Relaxed surfaces of Tm3NiRhIn4 (P-6)

Miller indices refer to the conventional cell with roughly a = 7.7 Å, c = 3.7 Å. A slab's termination, or an adsorbate's site, needn't be the most stable one. Unless it was free, the lattice is the bulk crystal's, which may come from another functional.

A (10-10) slab (8 In, 2 Ni, 2 Rh and 6 Tm atoms), relaxed in r2SCAN+rVV10 with the first 7 atoms held:
18
Lattice="3.6764 0 0 0 7.7019 0 0 0 26.8982" pbc="T T F"
In 1.838 6.691 10.846
Tm 0 4.632 12.333
Rh 0 0 12.578
In 1.838 2.006 12.569
In 1.838 6.707 14.32
In 1.838 3.851 14.802
Tm 0 1.323 15.359
In 1.838 2.843 7.736
In 1.838 7.618 7.865
Tm 0 5.176 8.78
Tm 0 1.661 10.024
Ni 1.838 3.845 10.42
Tm 0 5.569 16.811
Ni 1.838 0.067 17.097
In 1.838 2.878 17.493
Tm 0 0.841 18.904
Rh 0 4.068 18.997
In 1.838 5.961 19.452

A (10-10) slab (16 In, 4 Ni, 4 Rh and 12 Tm atoms), relaxed in r2SCAN+rVV10 with the first 14 atoms held:
36
Lattice="3.6764 0 0 0 15.4037 0 0 0 28.64" pbc="T T F"
Tm 0 4.632 12.333
Tm 0 12.334 12.333
Rh 0 0 12.578
In 1.838 2.006 12.569
Rh 0 7.702 12.578
In 1.838 9.708 12.569
In 1.838 6.707 14.32
In 1.838 14.409 14.32
In 1.838 3.851 14.802
In 1.838 11.553 14.802
Tm 0 1.323 15.359
Tm 0 9.024 15.359
Tm 0 5.598 16.712
Tm 0 13.3 16.712
In 1.838 10.573 7.735
In 1.838 0.08 7.918
In 1.838 7.597 7.863
Tm 0 5.105 8.808
Tm 0 12.932 8.761
Tm 0 1.729 10.018
Tm 0 9.396 10.026
Ni 1.838 3.852 10.424
Ni 1.838 11.572 10.41
In 1.838 6.732 10.818
In 1.838 14.444 10.821
Ni 1.838 0.084 17.058
Ni 1.838 7.772 17.059
In 1.838 2.881 17.465
In 1.838 10.551 17.461
Tm 0 0.883 18.921
Rh 0 4.061 18.953
Tm 0 8.469 18.985
Rh 0 11.778 19.054
In 1.838 5.929 19.383
In 1.838 13.742 19.402
In 1.838 10.638 20.611

A (11-21) slab (16 In, 4 Ni, 4 Rh and 12 Tm atoms), relaxed in r2SCAN+rVV10 with the first 18 atoms held:
36
Lattice="8.5343 0 0 -1.8915 8.3221 0 0 0 24.6072" pbc="T T F"
Ni 2.376 2.976 10.309
In -1.1 5.75 10.309
Tm 0.879 0.6 10.432
Tm 5.066 3.677 10.725
In 4.041 0.726 10.996
In 4.857 6.872 11.007
Tm 1.974 5.644 11.099
Rh 6.643 1.194 11.639
In -0.187 3.314 11.583
Ni 3.959 4.96 12.968
In 0.484 7.734 12.968
Tm 2.462 2.584 13.092
Tm 6.65 5.661 13.385
In 8.332 0.534 13.667
In 5.624 2.711 13.655
Tm 3.558 7.628 13.758
In 1.397 5.298 14.242
Rh -0.308 3.178 14.298
In 5.989 3.954 7.551
Tm 5.739 6.943 7.919
Ni 0.786 0.85 7.991
Tm 3.526 1.677 8.133
In 0.593 7.06 8.218
In 3.258 4.883 8.305
Tm 0.394 3.557 8.506
In 6.695 1.383 8.808
Rh 3.146 7.504 8.999
Ni 5.552 6.993 15.548
In 3.941 1.464 15.824
Tm 4.074 4.608 15.76
Tm -0.179 7.557 16.111
Tm 7.035 1.406 16.294
In 7.161 4.689 16.426
In 1.321 2.601 16.472
Rh 1.286 5.375 16.807
In 3.127 7.291 16.957

A (11-20) slab (12 In, 3 Ni, 3 Rh and 9 Tm atoms), relaxed in r2SCAN+rVV10 with the first 11 atoms held:
27
Lattice="3.6764 0 0 0 13.34 0 0 0 26.4283" pbc="T T F"
Tm 0 13.027 11.076
Tm 0 5.004 11.501
Tm 0 8.648 12.042
Rh 0 2.223 12.824
Ni 1.838 6.67 12.824
In 1.838 11.117 12.824
In 1.838 0.491 13.835
In 1.838 3.965 13.818
In 1.838 8.884 14.669
Tm 0 6.357 14.927
Tm 0 11.674 15.352
Tm 0 11.666 7.854
Tm 0 1.821 8.272
In 1.838 4.395 8.622
Ni 1.838 13.235 8.979
Rh 0 8.929 9.317
In 1.838 7.041 9.907
In 1.838 10.634 10.063
In 1.838 2.279 10.828
Tm 0 2.039 15.864
Ni 1.838 0.034 16.603
Rh 0 9.024 16.655
In 1.838 4.501 16.888
In 1.838 7.34 17.57
In 1.838 10.58 17.843
Tm 0 13.009 18.544
In 1.838 2.162 18.593

A (10-11) slab (16 In, 4 Ni, 4 Rh and 12 Tm atoms), relaxed in r2SCAN+rVV10 with the first 14 atoms held:
36
Lattice="7.7019 0 0 3.8509 7.6161 0 0 0 27.916" pbc="T T F"
In 8.697 6.806 11.715
In 3.851 6.384 11.948
Tm 6.921 1.817 12.366
Rh 3.851 1.602 12.484
Ni 7.702 4.437 13.021
In 4.862 4.007 13.258
Tm 6.379 6.783 13.827
In 1.845 2.498 14.089
Tm 9.806 5.598 14.48
In 4.846 0.964 14.935
In 7.702 0.542 15.167
Tm 6.921 3.592 15.586
Rh 3.851 3.377 15.704
Ni 7.702 6.211 16.241
In 5.762 6.662 7.821
Tm 2.212 2.059 8.234
In 8.578 5.006 8.548
In 3.848 4.711 8.647
Tm 6.798 0.036 9.125
Rh 7.777 7.5 9.319
In 4.947 2.327 9.932
Ni 7.804 2.632 9.886
Tm 6.363 4.992 10.634
In 1.825 0.683 10.905
Tm 2.147 3.793 11.269
In 4.9 5.795 16.4
Tm 2.535 1.033 17.007
In 9.48 4.298 17.259
Tm 9.838 7.362 17.811
In 4.96 2.747 18.135
In 7.707 2.355 18.671
Rh 3.844 5.222 18.788
Tm 6.893 5.408 18.777
Ni 3.597 0.633 19.211
In 4.922 7.504 19.747
Tm 2.664 3.117 20.014

A (20-21) slab (20 In, 5 Ni, 5 Rh and 15 Tm atoms), relaxed in r2SCAN+rVV10 with the first 16 atoms held:
45
Lattice="7.7019 0 0 3.8509 9.9274 0 0 0 26.8203" pbc="T T F"
In 1.845 2.597 11.76
Ni 7.702 6.808 12.59
Tm 6.379 9.288 12.592
Tm 6.921 4.117 12.82
Rh 3.851 3.952 13.002
In 4.862 6.478 12.954
In 4.846 1.42 13.057
In 7.702 1.097 13.414
Tm 9.806 8.379 13.594
In 9.547 5.32 14.23
Tm 2.528 2.084 15.062
Ni 7.702 9.531 15.06
Tm 6.921 6.84 15.291
In 4.862 9.201 15.424
In 4.846 4.143 15.527
Rh 3.851 6.675 15.472
Tm 6.378 3.695 7.817
In 4.748 1.045 7.926
Ni 7.484 1.248 7.991
In 8.731 5.759 7.987
Tm 10.461 8.487 7.987
In 3.943 5.643 8.337
Rh 7.865 8.276 8.302
Tm 2.142 2.886 8.659
In 5.668 9.77 8.982
Ni 7.696 3.997 10.117
Tm 6.464 6.513 10.064
Tm 6.893 1.327 10.4
Rh 3.76 1.131 10.498
In 4.81 3.709 10.489
In 8.742 8.613 10.733
In 3.927 8.232 10.851
Tm 9.833 5.615 11.132
Tm 5.998 1.151 16.048
In 7.708 3.826 15.951
In 9.513 8.012 16.795
Ni 3.84 2.327 17.463
Tm 2.508 4.883 17.462
Tm 6.885 9.551 17.748
Rh 3.882 9.498 17.841
In 1.062 2.048 18.087
In 4.797 6.936 18.092
Tm 5.787 3.934 18.441
In 7.689 6.331 18.441
In 5.768 0.844 19.068

A (12-31) slab (20 In, 5 Ni, 5 Rh and 15 Tm atoms), relaxed in r2SCAN+rVV10 with the first 18 atoms held:
45
Lattice="8.5343 0 0 -0.3078 10.6437 0 0 0 25.3985" pbc="T T F"
In 8.347 4.524 10.878
In 4.041 1.872 10.956
In 0.484 9.15 11.115
Rh 6.643 2.485 11.462
In 6.441 10.411 11.511
Ni 3.959 6.464 11.808
Tm 3.558 9.245 11.907
Tm 6.65 7.246 12.036
Tm 2.462 4.194 12.521
In 5.624 4.457 13.036
In 1.397 7.11 12.958
In 2.376 1.092 13.194
Rh 8.227 5.071 13.541
In 8.332 2.352 13.59
Ni 5.543 9.049 13.887
Tm 5.449 1.186 13.986
Tm 8.234 9.832 14.116
Tm 4.046 6.779 14.6
Ni 0.795 1.254 8.045
Tm 3.537 1.977 8.015
Tm 0.483 3.946 7.972
Tm 7.341 9.72 8.506
In 6.704 2.034 8.659
In 7.56 6.671 8.827
In 2.16 9.854 8.776
In 4.854 7.844 9.382
Rh 4.737 10.546 9.416
Ni 2.41 3.781 9.764
Tm 5.09 4.664 9.902
Tm 1.987 6.528 9.893
Tm 0.83 1.589 10.515
In 2.946 9.659 14.946
In 7.131 7.015 15.217
In 4.025 3.728 15.428
Rh 1.214 7.596 15.505
In 1.447 4.934 15.831
Ni 7.505 0.964 15.891
Tm 7.116 3.869 15.969
Tm 1.788 1.698 16.273
Tm 5.607 9.382 16.632
In 5.206 1.686 17.21
In 0.376 9.577 17.186
Rh 3.032 10.468 17.447
In 5.196 5.871 17.515
In 2.829 7.739 17.625

A (21-30) slab (20 In, 5 Ni, 5 Rh and 15 Tm atoms), relaxed in r2SCAN+rVV10 with the first 19 atoms held:
45
Lattice="3.6764 0 0 0 20.3772 0 0 0 29.2279" pbc="T T F"
In 1.838 8.8 12.25
In 1.838 16.011 12.625
Tm 0 2.981 12.692
Rh 0 0 13.465
Tm 0 10.94 13.791
Tm 0 6.457 13.912
In 1.838 13.469 14.015
In 1.838 18.485 14.131
Ni 1.838 4.367 14.306
In 1.838 1.522 14.771
In 1.838 8.733 15.146
Tm 0 16.08 15.213
Rh 0 13.1 15.986
Tm 0 3.662 16.312
Tm 0 19.556 16.433
In 1.838 6.192 16.536
In 1.838 11.207 16.652
Ni 1.838 17.466 16.827
In 1.838 14.622 17.292
Tm 0 17.533 7.888
Rh 0 14.466 8.733
Tm 0 0.474 8.948
In 1.838 12.519 8.906
Ni 1.838 18.827 9.305
In 1.838 2.942 9.73
In 1.838 16.045 9.813
Tm 0 10.255 10.256
Rh 0 7.207 11.289
Tm 0 13.729 11.295
Tm 0 18.241 11.359
In 1.838 0.46 11.523
In 1.838 5.263 11.523
Ni 1.838 11.566 11.737
Tm 0 8.8 17.72
In 1.838 1.46 17.87
Rh 0 5.951 18.512
Tm 0 16.695 18.775
Tm 0 12.392 18.935
In 1.838 4.122 19.092
In 1.838 19.212 19.055
Ni 1.838 10.243 19.268
In 1.838 7.279 19.951
In 1.838 14.712 20.44
Tm 0 9.551 21.102
In 1.838 12.015 21.594

A (21-31) slab (20 In, 5 Ni, 5 Rh and 15 Tm atoms), relaxed in r2SCAN+rVV10 with the first 16 atoms held:
45
Lattice="8.5343 0 0 0.3078 10.6437 0 0 0 24.623" pbc="T T F"
Tm 4.977 7.157 10.636
In 8.05 6.363 10.713
Tm 0.301 9.44 10.736
Tm 1.013 3.786 11.808
In 2.093 7.02 11.86
In 6.385 4.345 11.955
Ni 1.1 0.991 12.099
Rh 3.783 4.97 12.446
In 3.663 2.252 12.484
Tm 3.393 9.742 12.715
Tm 6.944 1.382 12.815
In 6.467 8.949 12.793
Tm 7.963 6.372 13.887
In 0.51 9.606 13.939
In 4.801 6.93 14.034
Ni 8.05 3.577 14.179
In 1.448 9.966 7.744
In 5.56 1.456 7.834
Tm 4.604 9.183 7.766
In 7.178 7.429 8.076
Ni 4.638 6.512 8.264
In 0.882 4.056 8.505
Rh 7.454 10.025 8.473
Tm 6.427 4.445 8.696
Tm 1.926 6.968 8.707
Tm 2.607 1.271 9.719
In 3.515 4.453 9.687
In 7.99 1.766 9.796
Ni 3.062 9.107 10.025
Rh 5.309 2.48 10.356
In 5.571 10.36 10.449
In 2.11 4.79 14.542
Rh 2.188 7.534 14.552
Tm 1.408 1.672 14.828
Tm 5.356 3.993 14.876
In 4.438 1.022 15.198
Ni 6.503 6.279 16.034
Tm 6.503 9.087 15.973
In 7.1 1.607 16.161
In 3.171 9.46 16.266
Rh 0.489 10.168 16.454
Tm 8.476 4.392 16.722
Tm 3.68 6.473 16.817
In 0.517 7.446 16.803
In 3.118 3.346 17.058

A (12-30) slab (20 In, 5 Ni, 5 Rh and 15 Tm atoms), relaxed in r2SCAN+rVV10 with the first 18 atoms held:
45
Lattice="3.6764 0 0 0 20.3772 0 0 0 28.6502" pbc="T T F"
Rh 0 17.466 12.152
In 1.838 3.978 12.705
Tm 0 10.528 12.692
Tm 0 6.847 12.849
In 1.838 19.365 12.8
In 1.838 13.1 12.993
Tm 0 1.546 13.437
In 1.838 15.956 13.473
Ni 1.838 8.733 13.833
Rh 0 4.367 14.673
In 1.838 11.256 15.227
Tm 0 17.806 15.213
In 1.838 6.265 15.321
Tm 0 14.125 15.37
In 1.838 0 15.514
In 1.838 2.856 15.994
Tm 0 8.824 15.958
Ni 1.838 16.011 16.354
In 1.838 18.879 7.629
Tm 0 16.263 7.773
Tm 0 12.779 8.016
In 1.838 1.331 8.468
Ni 1.838 14.512 8.858
Rh 0 10.316 9.984
Tm 0 3.183 10.23
In 1.838 5.763 10.176
In 1.838 17.13 10.17
Tm 0 19.874 10.284
In 1.838 12.146 10.364
In 1.838 8.569 10.912
Tm 0 14.698 10.999
Ni 1.838 1.419 11.361
Rh 0 11.802 17.153
Tm 0 4.725 17.708
In 1.838 18.523 17.694
Tm 0 0.894 17.933
In 1.838 13.589 17.987
In 1.838 7.355 18.236
In 1.838 10.302 18.356
Tm 0 16.152 18.393
Ni 1.838 2.849 18.816
Rh 0 19.063 19.514
In 1.838 5.346 20.342
In 1.838 0.291 20.582
Tm 0 2.868 20.755
